Relaxed surfaces of HfMgAgB3 (P-3m1)

Miller indices refer to the conventional cell with roughly a = 3.1 Å, c = 17.1 Å. A slab's termination, or an adsorbate's site, needn't be the most stable one. Unless it was free, the lattice is the bulk crystal's, which may come from another functional.

A (0001) slab (2 Ag, 6 B, 2 Hf and 2 Mg atoms), relaxed in r2SCAN:
12
Lattice="3.1065 0 0 -1.5533 2.6903 0 0 0 29.9124" pbc="T T F"
Ag 1.553 0.897 7.59
Mg 0 0 9.752
B 1.553 0.897 11.462
B 0 1.794 11.468
Hf 0 0 13.207
B 1.553 0.897 14.955
B 0 1.794 14.957
Hf 0 0 16.706
B 1.553 0.897 18.444
B 0 1.794 18.451
Mg 0 0 20.16
Ag 0 1.794 22.323
